Relaxed structures from a DFT study of an adlayer of MoCp on Mo(321)

They can include metastable forms and reference structures, such as a clean host or a free molecule. Learned potentials proposed many of the starting structures, and made any amorphous part.

A slab (C5H5Mo67), relaxed in rev-vdW-DF2 with the first 30 atoms held:
77
Lattice="9.9571 0 0 -1.9914 11.1768 0 0 0 27.5" pbc="T T F"
Mo 0 0 6
Mo 7.966 1.863 6
Mo 5.974 3.726 6
Mo 3.983 5.588 6
Mo 1.991 7.451 6
Mo 0 9.314 6
Mo 2.987 0.532 6.841
Mo 0.996 2.395 6.841
Mo 8.961 4.258 6.841
Mo 6.97 6.121 6.841
Mo 4.978 7.983 6.841
Mo 2.987 9.846 6.841
Mo 5.974 1.065 7.683
Mo 3.983 2.927 7.683
Mo 1.991 4.79 7.683
Mo 0 6.653 7.683
Mo 7.966 8.516 7.683
Mo 5.974 10.379 7.683
Mo 8.961 1.597 8.525
Mo 6.97 3.46 8.525
Mo 4.978 5.322 8.525
Mo 2.987 7.185 8.525
Mo 0.996 9.048 8.525
Mo -0.996 10.911 8.525
Mo 3.983 0.266 9.366
Mo 1.991 2.129 9.366
Mo 0 3.992 9.366
Mo 7.966 5.854 9.366
Mo 5.974 7.717 9.366
Mo 3.983 9.58 9.366
Mo 6.988 0.796 10.218
Mo 5.001 2.654 10.221
Mo 3.01 4.513 10.219
Mo 1.019 6.372 10.211
Mo -0.979 8.238 10.195
Mo 6.98 10.106 10.223
Mo 0.041 1.312 11.062
Mo 8.006 3.172 11.075
Mo 6.019 5.032 11.076
Mo 4.02 6.897 11.077
Mo 2.033 8.752 11.073
Mo 0.034 10.627 11.058
Mo 3.03 1.833 11.909
Mo 1.041 3.697 11.91
Mo -0.955 5.561 11.909
Mo 6.987 7.438 11.89
Mo 5.017 9.295 11.902
Mo 3.031 11.148 11.913
Mo -0.023 7.999 12.68
Mo 7.983 0.556 12.781
Mo 5.996 2.394 12.776
Mo 4.012 4.245 12.779
Mo 2.034 6.098 12.805
Mo 7.967 9.861 12.75
Mo 0.976 1.08 13.485
Mo 8.928 2.933 13.498
Mo 6.966 4.812 13.503
Mo 4.987 6.661 13.489
Mo 0.963 10.362 13.538
Mo 2.955 8.497 13.555
Mo 3.962 1.553 14.223
Mo 1.973 3.41 14.235
Mo 7.996 7.228 14.221
Mo 5.947 9.043 14.211
Mo 3.958 10.894 14.225
Mo 0.058 5.311 14.263
Mo 0.8 7.745 15.047
H 2.824 6.307 16.914
H 2.951 8.998 16.92
C 1.978 6.985 16.994
C 2.043 8.405 16.985
C 0.605 6.604 17.1
C 0.712 8.913 17.083
H 0.43 9.963 17.103
H 0.228 5.586 17.213
C -0.179 7.801 17.165
H -1.257 7.852 17.306

A slab (C5H5Mo67), relaxed in rev-vdW-DF2 with the first 30 atoms held:
77
Lattice="9.9571 0 0 -1.9914 11.1768 0 0 0 27.5" pbc="T T F"
Mo 0 0 6
Mo 7.966 1.863 6
Mo 5.974 3.726 6
Mo 3.983 5.588 6
Mo 1.991 7.451 6
Mo 0 9.314 6
Mo 2.987 0.532 6.841
Mo 0.996 2.395 6.841
Mo 8.961 4.258 6.841
Mo 6.97 6.121 6.841
Mo 4.978 7.983 6.841
Mo 2.987 9.846 6.841
Mo 5.974 1.065 7.683
Mo 3.983 2.927 7.683
Mo 1.991 4.79 7.683
Mo 0 6.653 7.683
Mo 7.966 8.516 7.683
Mo 5.974 10.379 7.683
Mo 8.961 1.597 8.525
Mo 6.97 3.46 8.525
Mo 4.978 5.322 8.525
Mo 2.987 7.185 8.525
Mo 0.996 9.048 8.525
Mo -0.996 10.911 8.525
Mo 3.983 0.266 9.366
Mo 1.991 2.129 9.366
Mo 0 3.992 9.366
Mo 7.966 5.854 9.366
Mo 5.974 7.717 9.366
Mo 3.983 9.58 9.366
Mo 6.989 0.796 10.218
Mo 5.001 2.654 10.221
Mo 3.01 4.513 10.219
Mo 1.019 6.372 10.211
Mo -0.978 8.238 10.195
Mo 6.98 10.106 10.223
Mo 0.041 1.311 11.062
Mo 8.006 3.172 11.075
Mo 6.019 5.032 11.076
Mo 4.02 6.897 11.077
Mo 2.033 8.752 11.073
Mo 0.035 10.627 11.058
Mo 3.03 1.832 11.909
Mo 1.041 3.697 11.91
Mo -0.954 5.561 11.909
Mo 6.987 7.438 11.89
Mo 5.018 9.295 11.901
Mo 3.031 11.147 11.913
Mo -0.023 7.999 12.681
Mo 7.984 0.556 12.781
Mo 5.995 2.395 12.776
Mo 4.012 4.245 12.78
Mo 2.034 6.098 12.804
Mo 7.968 9.86 12.751
Mo 0.976 1.08 13.486
Mo 8.928 2.933 13.498
Mo 6.966 4.811 13.503
Mo 4.987 6.661 13.488
Mo 0.964 10.361 13.538
Mo 2.956 8.497 13.555
Mo 3.962 1.553 14.223
Mo 1.973 3.409 14.235
Mo 7.997 7.227 14.222
Mo 5.948 9.042 14.211
Mo 3.959 10.895 14.224
Mo 0.058 5.311 14.264
Mo 0.808 7.742 15.048
H 2.869 6.293 16.864
H 2.992 8.984 16.89
C 2.023 6.969 16.965
C 2.086 8.388 16.966
C 0.653 6.585 17.095
C 0.756 8.895 17.094
H 0.473 9.944 17.127
H 0.28 5.566 17.208
C -0.132 7.781 17.185
H -1.207 7.829 17.345

A slab (C5H5Mo67), relaxed in rev-vdW-DF2 with the first 30 atoms held:
77
Lattice="9.9571 0 0 -1.9914 11.1768 0 0 0 27.5" pbc="T T F"
Mo 0 0 6
Mo 7.966 1.863 6
Mo 5.974 3.726 6
Mo 3.983 5.588 6
Mo 1.991 7.451 6
Mo 0 9.314 6
Mo 2.987 0.532 6.841
Mo 0.996 2.395 6.841
Mo 8.961 4.258 6.841
Mo 6.97 6.121 6.841
Mo 4.978 7.983 6.841
Mo 2.987 9.846 6.841
Mo 5.974 1.065 7.683
Mo 3.983 2.927 7.683
Mo 1.991 4.79 7.683
Mo 0 6.653 7.683
Mo 7.966 8.516 7.683
Mo 5.974 10.379 7.683
Mo 8.961 1.597 8.525
Mo 6.97 3.46 8.525
Mo 4.978 5.322 8.525
Mo 2.987 7.185 8.525
Mo 0.996 9.048 8.525
Mo -0.996 10.911 8.525
Mo 3.983 0.266 9.366
Mo 1.991 2.129 9.366
Mo 0 3.992 9.366
Mo 7.966 5.854 9.366
Mo 5.974 7.717 9.366
Mo 3.983 9.58 9.366
Mo 6.988 0.797 10.218
Mo 5 2.654 10.221
Mo 3.01 4.514 10.219
Mo 1.019 6.372 10.211
Mo -0.978 8.238 10.195
Mo 6.98 10.106 10.223
Mo 0.041 1.312 11.062
Mo 8.006 3.173 11.075
Mo 6.019 5.032 11.076
Mo 4.02 6.897 11.077
Mo 2.033 8.752 11.073
Mo 0.035 10.628 11.058
Mo 3.03 1.833 11.91
Mo 1.041 3.697 11.91
Mo -0.954 5.562 11.91
Mo 6.987 7.438 11.89
Mo 5.018 9.295 11.901
Mo 3.031 11.147 11.913
Mo -0.023 8 12.681
Mo 7.967 9.861 12.749
Mo 7.983 0.557 12.781
Mo 5.995 2.395 12.776
Mo 4.011 4.246 12.78
Mo 2.034 6.098 12.804
Mo 0.976 1.081 13.486
Mo 8.927 2.934 13.498
Mo 6.965 4.812 13.502
Mo 4.986 6.661 13.489
Mo 0.964 10.361 13.539
Mo 2.956 8.497 13.555
Mo 3.963 1.553 14.223
Mo 1.972 3.412 14.235
Mo 7.996 7.231 14.222
Mo 5.947 9.043 14.21
Mo 3.96 10.895 14.224
Mo 0.054 5.313 14.263
Mo 0.803 7.743 15.049
C 2.131 8.299 16.95
H 3.107 8.771 16.862
H 2.646 6.12 16.958
C 1.89 6.899 17.016
C 0.873 8.972 17.042
H 0.722 10.048 17.035
C 0.484 6.695 17.15
C -0.147 7.98 17.171
H -0.015 5.737 17.293
H -1.21 8.17 17.305

A slab (C10H10Mo68), relaxed in rev-vdW-DF2 with the first 30 atoms held:
88
Lattice="9.9571 0 0 -1.9914 11.1768 0 0 0 27.5" pbc="T T F"
Mo 0 0 6
Mo 7.966 1.863 6
Mo 5.974 3.726 6
Mo 3.983 5.588 6
Mo 1.991 7.451 6
Mo 0 9.314 6
Mo 2.987 0.532 6.841
Mo 0.996 2.395 6.841
Mo 8.961 4.258 6.841
Mo 6.97 6.121 6.841
Mo 4.978 7.983 6.841
Mo 2.987 9.846 6.841
Mo 5.974 1.065 7.683
Mo 3.983 2.927 7.683
Mo 1.991 4.79 7.683
Mo 0 6.653 7.683
Mo 7.966 8.516 7.683
Mo 5.974 10.379 7.683
Mo 8.961 1.597 8.525
Mo 6.97 3.46 8.525
Mo 4.978 5.322 8.525
Mo 2.987 7.185 8.525
Mo 0.996 9.048 8.525
Mo -0.996 10.911 8.525
Mo 3.983 0.266 9.366
Mo 1.991 2.129 9.366
Mo 0 3.992 9.366
Mo 7.966 5.854 9.366
Mo 5.974 7.717 9.366
Mo 3.983 9.58 9.366
Mo 6.987 0.795 10.213
Mo 5.001 2.655 10.219
Mo 3.012 4.513 10.216
Mo 1.016 6.38 10.203
Mo -0.992 8.242 10.191
Mo 6.983 10.114 10.216
Mo 0.038 1.317 11.058
Mo 8.006 3.176 11.073
Mo 6.014 5.048 11.084
Mo 4.018 6.897 11.081
Mo 2.023 8.767 11.068
Mo 0.05 10.617 11.06
Mo 3.02 1.828 11.914
Mo 1.037 3.71 11.898
Mo -0.978 5.577 11.899
Mo 7.017 7.443 11.882
Mo 5.019 9.284 11.899
Mo 3.025 11.143 11.925
Mo 1.999 6.112 12.741
Mo -0.005 7.994 12.685
Mo 7.967 9.881 12.719
Mo 7.964 0.549 12.77
Mo 5.994 2.402 12.77
Mo 4.021 4.242 12.789
Mo 0.948 1.064 13.453
Mo 8.959 2.936 13.503
Mo 7.001 4.835 13.498
Mo 4.974 6.639 13.562
Mo 2.991 8.502 13.582
Mo 0.958 10.32 13.604
Mo 3.965 1.529 14.206
Mo 5.93 9.06 14.19
Mo 3.971 10.895 14.245
Mo 2.027 3.469 14.292
Mo 0.037 5.309 14.274
Mo 8.058 7.241 14.276
Mo 0.903 7.697 15.138
Mo 2.985 5.76 15.192
H -0.232 10.59 15.561
H 7.916 8.616 15.921
C 0.007 9.611 16.03
H 5.126 3.705 16.095
C -0.942 8.518 16.186
C 4.45 4.434 16.538
H 5.712 6.281 16.603
C 4.759 5.797 16.798
C 1.12 9.342 16.887
H 2.598 3.226 16.976
C 3.104 4.196 16.952
H 1.993 9.981 17.004
C -0.388 7.611 17.155
C 3.613 6.404 17.389
C 2.592 5.416 17.493
H -0.871 6.71 17.527
C 0.877 8.116 17.555
H 3.557 7.444 17.7
H 1.6 5.535 17.915
H 1.533 7.662 18.289

A slab (C10H10Mo68), relaxed in rev-vdW-DF2 with the first 30 atoms held:
88
Lattice="9.9571 0 0 -1.9914 11.1768 0 0 0 27.5" pbc="T T F"
Mo 0 0 6
Mo 7.966 1.863 6
Mo 5.974 3.726 6
Mo 3.983 5.588 6
Mo 1.991 7.451 6
Mo 0 9.314 6
Mo 2.987 0.532 6.841
Mo 0.996 2.395 6.841
Mo 8.961 4.258 6.841
Mo 6.97 6.121 6.841
Mo 4.978 7.983 6.841
Mo 2.987 9.846 6.841
Mo 5.974 1.065 7.683
Mo 3.983 2.927 7.683
Mo 1.991 4.79 7.683
Mo 0 6.653 7.683
Mo 7.966 8.516 7.683
Mo 5.974 10.379 7.683
Mo 8.961 1.597 8.525
Mo 6.97 3.46 8.525
Mo 4.978 5.322 8.525
Mo 2.987 7.185 8.525
Mo 0.996 9.048 8.525
Mo -0.996 10.911 8.525
Mo 3.983 0.266 9.366
Mo 1.991 2.129 9.366
Mo 0 3.992 9.366
Mo 7.966 5.854 9.366
Mo 5.974 7.717 9.366
Mo 3.983 9.58 9.366
Mo 6.983 0.799 10.217
Mo 4.996 2.657 10.213
Mo 3.009 4.517 10.218
Mo 1.02 6.376 10.216
Mo -0.976 8.242 10.203
Mo 6.975 10.105 10.193
Mo 0.05 1.303 11.059
Mo 8.004 3.179 11.058
Mo 6.015 5.038 11.072
Mo 4.022 6.91 11.083
Mo 2.025 8.76 11.082
Mo 0.032 10.627 11.067
Mo 3.025 1.829 11.925
Mo 1.028 3.693 11.912
Mo -0.955 5.572 11.899
Mo 6.987 7.44 11.898
Mo 5.024 9.306 11.88
Mo 3.027 11.146 11.9
Mo 7.968 0.566 12.724
Mo 0.006 7.974 12.743
Mo 7.96 9.858 12.691
Mo 5.973 2.412 12.771
Mo 4.003 4.263 12.767
Mo 2.029 6.104 12.789
Mo 8.917 2.923 13.455
Mo 6.968 4.798 13.502
Mo 5.01 6.697 13.497
Mo 0.963 1.015 13.586
Mo 2.98 8.502 13.56
Mo 0.995 10.365 13.586
Mo 3.97 1.58 14.246
Mo 1.973 3.388 14.206
Mo 3.939 10.923 14.19
Mo 0.038 5.331 14.294
Mo 8.005 7.17 14.275
Mo 6.056 9.09 14.273
Mo -1.098 9.555 15.145
Mo 0.997 7.624 15.193
H 9.605 1.204 15.62
H 5.878 10.35 15.992
C 9.869 0.249 16.104
H 3.156 5.574 16.065
C 6.986 10.29 16.233
C 2.478 6.295 16.519
H 3.73 8.149 16.596
C 2.78 7.656 16.792
C 1.052 0.004 16.926
C 1.135 6.044 16.936
H 1.901 0.675 17.041
H 0.635 5.071 16.956
C 7.595 9.376 17.165
C 1.634 8.251 17.395
C 0.619 7.256 17.493
H 7.155 8.445 17.517
C -1.115 9.925 17.561
H 1.576 9.286 17.718
H -0.372 7.364 17.922
H -0.431 9.484 18.276

A slab (C10H10Mo68), relaxed in rev-vdW-DF2 with the first 30 atoms held:
88
Lattice="9.9571 0 0 -1.9914 11.1768 0 0 0 27.5" pbc="T T F"
Mo 0 0 6
Mo 7.966 1.863 6
Mo 5.974 3.726 6
Mo 3.983 5.588 6
Mo 1.991 7.451 6
Mo 0 9.314 6
Mo 2.987 0.532 6.841
Mo 0.996 2.395 6.841
Mo 8.961 4.258 6.841
Mo 6.97 6.121 6.841
Mo 4.978 7.983 6.841
Mo 2.987 9.846 6.841
Mo 5.974 1.065 7.683
Mo 3.983 2.927 7.683
Mo 1.991 4.79 7.683
Mo 0 6.653 7.683
Mo 7.966 8.516 7.683
Mo 5.974 10.379 7.683
Mo 8.961 1.597 8.525
Mo 6.97 3.46 8.525
Mo 4.978 5.322 8.525
Mo 2.987 7.185 8.525
Mo 0.996 9.048 8.525
Mo -0.996 10.911 8.525
Mo 3.983 0.266 9.366
Mo 1.991 2.129 9.366
Mo 0 3.992 9.366
Mo 7.966 5.854 9.366
Mo 5.974 7.717 9.366
Mo 3.983 9.58 9.366
Mo 6.983 0.8 10.216
Mo 4.996 2.657 10.213
Mo 3.009 4.517 10.219
Mo 1.02 6.375 10.216
Mo -0.975 8.242 10.203
Mo 6.975 10.105 10.192
Mo 0.05 1.303 11.06
Mo 8.004 3.18 11.059
Mo 6.015 5.038 11.072
Mo 4.023 6.91 11.083
Mo 2.026 8.76 11.081
Mo 0.032 10.628 11.068
Mo 3.025 1.829 11.925
Mo 1.029 3.691 11.914
Mo -0.954 5.572 11.899
Mo 6.988 7.439 11.898
Mo 5.026 9.306 11.88
Mo 3.027 11.147 11.899
Mo 7.968 0.567 12.722
Mo 0.007 7.974 12.742
Mo 7.961 9.858 12.688
Mo 5.974 2.413 12.771
Mo 4.003 4.264 12.768
Mo 2.03 6.104 12.789
Mo 8.917 2.924 13.455
Mo 6.969 4.798 13.503
Mo 5.01 6.697 13.497
Mo 0.96 1.01 13.597
Mo 2.982 8.503 13.559
Mo 0.997 10.365 13.584
Mo 3.97 1.581 14.245
Mo 1.974 3.39 14.207
Mo 3.939 10.925 14.189
Mo 0.039 5.332 14.293
Mo 8.006 7.169 14.275
Mo 6.06 9.097 14.272
Mo -1.094 9.553 15.142
Mo 1.001 7.628 15.191
H 9.676 1.236 15.602
H 5.896 10.419 15.944
C -0.039 0.265 16.076
H 3.204 5.632 16.069
C 6.998 10.332 16.204
C 2.51 6.338 16.523
H 3.717 8.22 16.599
C 2.779 7.706 16.794
C 1.173 6.056 16.939
C -0.911 11.171 16.921
H 1.944 0.642 17.048
H 0.696 5.072 16.958
C 7.567 9.41 17.152
C 1.619 8.275 17.394
C 0.627 7.256 17.492
H 7.098 8.494 17.503
C -1.135 9.926 17.563
H 1.536 9.309 17.715
H -0.367 7.342 17.917
H -0.474 9.467 18.289

A slab (C10H10Mo68), relaxed in rev-vdW-DF2 with the first 30 atoms held:
88
Lattice="9.9571 0 0 -1.9914 11.1768 0 0 0 27.5" pbc="T T F"
Mo 0 0 6
Mo 7.966 1.863 6
Mo 5.974 3.726 6
Mo 3.983 5.588 6
Mo 1.991 7.451 6
Mo 0 9.314 6
Mo 2.987 0.532 6.841
Mo 0.996 2.395 6.841
Mo 8.961 4.258 6.841
Mo 6.97 6.121 6.841
Mo 4.978 7.983 6.841
Mo 2.987 9.846 6.841
Mo 5.974 1.065 7.683
Mo 3.983 2.927 7.683
Mo 1.991 4.79 7.683
Mo 0 6.653 7.683
Mo 7.966 8.516 7.683
Mo 5.974 10.379 7.683
Mo 8.961 1.597 8.525
Mo 6.97 3.46 8.525
Mo 4.978 5.322 8.525
Mo 2.987 7.185 8.525
Mo 0.996 9.048 8.525
Mo -0.996 10.911 8.525
Mo 3.983 0.266 9.366
Mo 1.991 2.129 9.366
Mo 0 3.992 9.366
Mo 7.966 5.854 9.366
Mo 5.974 7.717 9.366
Mo 3.983 9.58 9.366
Mo 6.991 0.787 10.202
Mo 4.991 2.648 10.209
Mo 3 4.523 10.194
Mo 1.006 6.383 10.224
Mo -0.977 8.248 10.216
Mo 6.993 10.101 10.214
Mo 0.048 1.305 11.079
Mo 7.998 3.182 11.07
Mo 6.017 5.032 11.067
Mo 4.019 6.909 11.061
Mo 2.039 8.766 11.07
Mo 0.043 10.625 11.078
Mo 3.032 1.838 11.903
Mo 1.021 3.708 11.896
Mo -0.952 5.56 11.903
Mo 7.018 7.412 11.917
Mo 5.028 9.283 11.915
Mo 3.017 11.155 11.896
Mo 7.952 0.552 12.709
Mo 3.954 4.288 12.673
Mo 5.984 2.399 12.788
Mo 1.999 6.151 12.754
Mo 0.023 8 12.778
Mo 8.004 9.835 12.797
Mo 2.999 8.533 13.51
Mo 1.003 10.371 13.499
Mo 0.993 1.042 13.559
Mo 8.966 2.908 13.552
Mo 6.936 4.766 13.562
Mo 4.936 6.616 13.553
Mo 4.028 1.591 14.25
Mo 2.021 3.525 14.226
Mo -0.034 5.299 14.215
Mo 7.938 7.139 14.231
Mo 4.028 10.908 14.238
Mo 6.038 9.032 14.271
Mo 8.848 0.267 15.067
Mo 4.745 4.056 15.055
H -1.044 9.722 16.64
H 1.335 1.21 16.736
C -1.808 10.469 16.841
C 0.385 0.7 16.879
H 6.733 2.626 16.916
H 6.893 5.314 16.908
C 5.898 3.312 17.014
C 5.979 4.731 16.986
C 4.523 2.944 17.123
C 4.652 5.253 17.071
H 4.377 6.305 17.075
C 6.767 10.213 17.086
C 9.087 1.323 17.156
H 4.139 1.93 17.242
C 3.749 4.15 17.166
H 6.304 9.23 17.191
C 8.106 0.294 17.291
H 8.927 2.393 17.264
H 2.67 4.216 17.302
H 7.056 0.426 17.545

A slab (C15H15Mo69), relaxed in rev-vdW-DF2 with the first 30 atoms held:
99
Lattice="9.9571 0 0 -1.9914 11.1768 0 0 0 27.5" pbc="T T F"
Mo 0 0 6
Mo 7.966 1.863 6
Mo 5.974 3.726 6
Mo 3.983 5.588 6
Mo 1.991 7.451 6
Mo 0 9.314 6
Mo 2.987 0.532 6.841
Mo 0.996 2.395 6.841
Mo 8.961 4.258 6.841
Mo 6.97 6.121 6.841
Mo 4.978 7.983 6.841
Mo 2.987 9.846 6.841
Mo 5.974 1.065 7.683
Mo 3.983 2.927 7.683
Mo 1.991 4.79 7.683
Mo 0 6.653 7.683
Mo 7.966 8.516 7.683
Mo 5.974 10.379 7.683
Mo 8.961 1.597 8.525
Mo 6.97 3.46 8.525
Mo 4.978 5.322 8.525
Mo 2.987 7.185 8.525
Mo 0.996 9.048 8.525
Mo -0.996 10.911 8.525
Mo 3.983 0.266 9.366
Mo 1.991 2.129 9.366
Mo 0 3.992 9.366
Mo 7.966 5.854 9.366
Mo 5.974 7.717 9.366
Mo 3.983 9.58 9.366
Mo 6.984 0.79 10.199
Mo 4.979 2.653 10.224
Mo 3.006 4.52 10.208
Mo 1.013 6.39 10.199
Mo -0.98 8.25 10.205
Mo 6.988 10.111 10.205
Mo 0.045 1.309 11.065
Mo 7.995 3.183 11.055
Mo 6.02 5.047 11.075
Mo 4.015 6.899 11.064
Mo 2.04 8.771 11.069
Mo 0.053 10.636 11.071
Mo 3.01 1.857 11.92
Mo 1.011 3.71 11.857
Mo -0.97 5.574 11.893
Mo 7.021 7.443 11.894
Mo 5.033 9.285 11.909
Mo 2.998 11.175 11.922
Mo 7.934 0.565 12.685
Mo 1.994 6.109 12.702
Mo 0.012 8.003 12.711
Mo 5.952 2.417 12.763
Mo 3.992 4.261 12.773
Mo 8.003 9.861 12.779
Mo 0.985 1.012 13.533
Mo 8.966 2.903 13.529
Mo 6.985 4.806 13.509
Mo 4.956 6.62 13.553
Mo 3.027 8.52 13.584
Mo 1.034 10.376 13.562
Mo 7.99 7.172 14.242
Mo 3.993 1.607 14.335
Mo 2.03 3.502 14.34
Mo 0.016 5.287 14.256
Mo 6.025 9.031 14.255
Mo 4.058 10.934 14.263
Mo 8.787 0.302 15.049
Mo 2.985 5.809 15.101
Mo 1.025 7.608 15.142
H 0.152 10.351 16.171
C 2.866 2.547 16.379
H 8.229 8.443 16.397
C 4.324 2.489 16.516
H 7.301 2.551 16.463
C 2.48 3.958 16.64
C -0.664 8.309 16.637
C 0.323 9.345 16.561
H 4.889 1.583 16.749
H 2.222 1.736 16.726
C 7.849 1.658 16.749
H 6.255 0.052 16.833
C 4.801 3.781 16.813
C 7.315 0.337 16.862
C 3.721 4.684 16.941
C 9.243 1.591 17.033
H -0.031 2.435 17.012
H 5.845 4.055 16.967
H 1.538 4.181 17.146
C 1.541 8.835 17.095
C -0.045 7.156 17.217
H 2.478 9.379 17.177
C 6.397 10.63 17.217
C 9.576 0.241 17.326
H -0.543 6.217 17.447
H 3.8 5.612 17.523
C 1.317 7.481 17.491
H 6.298 9.572 17.455
H -1.392 11.046 17.606
H 2.033 6.837 17.996

A slab (C15H15Mo69), relaxed in rev-vdW-DF2 with the first 30 atoms held:
99
Lattice="9.9571 0 0 -1.9914 11.1768 0 0 0 27.5" pbc="T T F"
Mo 0 0 6
Mo 7.966 1.863 6
Mo 5.974 3.726 6
Mo 3.983 5.588 6
Mo 1.991 7.451 6
Mo 0 9.314 6
Mo 2.987 0.532 6.841
Mo 0.996 2.395 6.841
Mo 8.961 4.258 6.841
Mo 6.97 6.121 6.841
Mo 4.978 7.983 6.841
Mo 2.987 9.846 6.841
Mo 5.974 1.065 7.683
Mo 3.983 2.927 7.683
Mo 1.991 4.79 7.683
Mo 0 6.653 7.683
Mo 7.966 8.516 7.683
Mo 5.974 10.379 7.683
Mo 8.961 1.597 8.525
Mo 6.97 3.46 8.525
Mo 4.978 5.322 8.525
Mo 2.987 7.185 8.525
Mo 0.996 9.048 8.525
Mo -0.996 10.911 8.525
Mo 3.983 0.266 9.366
Mo 1.991 2.129 9.366
Mo 0 3.992 9.366
Mo 7.966 5.854 9.366
Mo 5.974 7.717 9.366
Mo 3.983 9.58 9.366
Mo 6.98 0.791 10.194
Mo 4.989 2.656 10.224
Mo 3.007 4.52 10.214
Mo 1.019 6.383 10.205
Mo -0.986 8.245 10.197
Mo 6.982 10.111 10.201
Mo 0.038 1.314 11.063
Mo 8.004 3.19 11.059
Mo 6.019 5.058 11.075
Mo 4.025 6.901 11.082
Mo 2.034 8.767 11.076
Mo 0.044 10.623 11.069
Mo 3.013 1.829 11.91
Mo 1.038 3.704 11.907
Mo -0.969 5.58 11.899
Mo 7.028 7.448 11.883
Mo 5.023 9.285 11.907
Mo 3 11.151 11.907
Mo 7.916 0.571 12.666
Mo 5.967 2.433 12.736
Mo 2.007 6.114 12.747
Mo 0.009 7.992 12.704
Mo 4.013 4.266 12.787
Mo 7.986 9.868 12.759
Mo 0.938 1.021 13.533
Mo 7.017 4.833 13.492
Mo 8.944 2.905 13.556
Mo 4.988 6.627 13.566
Mo 3.023 8.502 13.595
Mo 0.992 10.324 13.604
Mo 3.938 1.553 14.196
Mo 6.01 9.07 14.233
Mo 2.006 3.461 14.296
Mo 0.048 5.286 14.279
Mo 8.068 7.207 14.291
Mo 4.024 10.963 14.262
Mo 8.707 0.363 15.044
Mo 3.01 5.755 15.203
Mo 0.96 7.664 15.155
H -0.245 10.502 15.616
H 5.221 3.764 16.021
H 7.946 8.524 15.971
C 0.015 9.536 16.091
C -0.91 8.424 16.225
H 7.708 2.874 16.459
C 4.544 4.465 16.507
H 6.085 0.707 16.646
H 5.751 6.348 16.559
C 8.023 1.862 16.71
C 7.182 0.702 16.752
C 4.818 5.833 16.774
C 1.138 9.27 16.932
H 2.745 3.195 16.975
C 3.219 4.18 16.955
H 2.003 9.918 17.048
C 9.338 1.463 17.096
H 0.248 2.116 17.154
C -0.333 7.504 17.169
C 5.999 10.765 17.169
C 9.317 0.07 17.374
C 3.669 6.398 17.4
H 5.641 9.756 17.369
C 2.682 5.378 17.52
H -0.794 6.582 17.516
C 0.921 8.024 17.577
H 3.589 7.431 17.725
H -1.78 10.647 17.683
H 1.696 5.462 17.965
H 1.586 7.569 18.302

A slab (C15H15Mo69), relaxed in rev-vdW-DF2 with the first 30 atoms held:
99
Lattice="9.9571 0 0 -1.9914 11.1768 0 0 0 27.5" pbc="T T F"
Mo 0 0 6
Mo 7.966 1.863 6
Mo 5.974 3.726 6
Mo 3.983 5.588 6
Mo 1.991 7.451 6
Mo 0 9.314 6
Mo 2.987 0.532 6.841
Mo 0.996 2.395 6.841
Mo 8.961 4.258 6.841
Mo 6.97 6.121 6.841
Mo 4.978 7.983 6.841
Mo 2.987 9.846 6.841
Mo 5.974 1.065 7.683
Mo 3.983 2.927 7.683
Mo 1.991 4.79 7.683
Mo 0 6.653 7.683
Mo 7.966 8.516 7.683
Mo 5.974 10.379 7.683
Mo 8.961 1.597 8.525
Mo 6.97 3.46 8.525
Mo 4.978 5.322 8.525
Mo 2.987 7.185 8.525
Mo 0.996 9.048 8.525
Mo -0.996 10.911 8.525
Mo 3.983 0.266 9.366
Mo 1.991 2.129 9.366
Mo 0 3.992 9.366
Mo 7.966 5.854 9.366
Mo 5.974 7.717 9.366
Mo 3.983 9.58 9.366
Mo 6.98 0.791 10.194
Mo 4.988 2.656 10.225
Mo 3.007 4.52 10.214
Mo 1.018 6.382 10.205
Mo -0.986 8.244 10.198
Mo 6.982 10.111 10.201
Mo 0.038 1.313 11.063
Mo 8.004 3.189 11.058
Mo 6.019 5.057 11.075
Mo 4.024 6.901 11.082
Mo 2.034 8.766 11.076
Mo 0.043 10.623 11.069
Mo 3.012 1.829 11.91
Mo 1.038 3.703 11.907
Mo -0.969 5.58 11.899
Mo 7.027 7.448 11.882
Mo 5.021 9.285 11.907
Mo 2.999 11.151 11.907
Mo 7.916 0.571 12.665
Mo 5.967 2.431 12.736
Mo 2.006 6.113 12.748
Mo 0.008 7.993 12.707
Mo 4.011 4.265 12.787
Mo 7.986 9.869 12.761
Mo 0.941 1.019 13.534
Mo 7.016 4.831 13.491
Mo 8.944 2.903 13.556
Mo 4.985 6.626 13.565
Mo 3.019 8.502 13.598
Mo 0.996 10.325 13.598
Mo 3.939 1.551 14.197
Mo 6.007 9.07 14.232
Mo 2.006 3.459 14.297
Mo 0.047 5.283 14.28
Mo 8.062 7.206 14.287
Mo 4.026 10.959 14.266
Mo 8.708 0.362 15.044
Mo 3.01 5.755 15.204
Mo 0.952 7.657 15.159
H -0.236 10.484 15.658
H 5.264 3.809 16.004
H 7.93 8.52 15.962
C 0.001 9.514 16.13
C -0.929 8.405 16.229
H 7.614 2.836 16.459
C 4.572 4.489 16.498
H 6.072 0.611 16.648
H 5.73 6.401 16.577
C 7.169 0.645 16.747
C 7.966 1.837 16.712
C 4.809 5.86 16.784
H 2.805 3.167 16.946
C 3.253 4.164 16.938
C 1.116 9.22 16.971
C 9.294 1.488 17.099
H 1.986 9.858 17.11
H 0.178 2.173 17.156
C -0.368 7.46 17.156
C 6.028 10.738 17.163
C 9.326 0.095 17.372
C 3.644 6.388 17.412
H 5.707 9.717 17.361
C 2.684 5.34 17.516
H -0.84 6.533 17.478
C 0.885 7.962 17.587
H -1.749 10.703 17.682
H 3.538 7.413 17.752
H 1.694 5.394 17.956
H 1.536 7.486 18.31
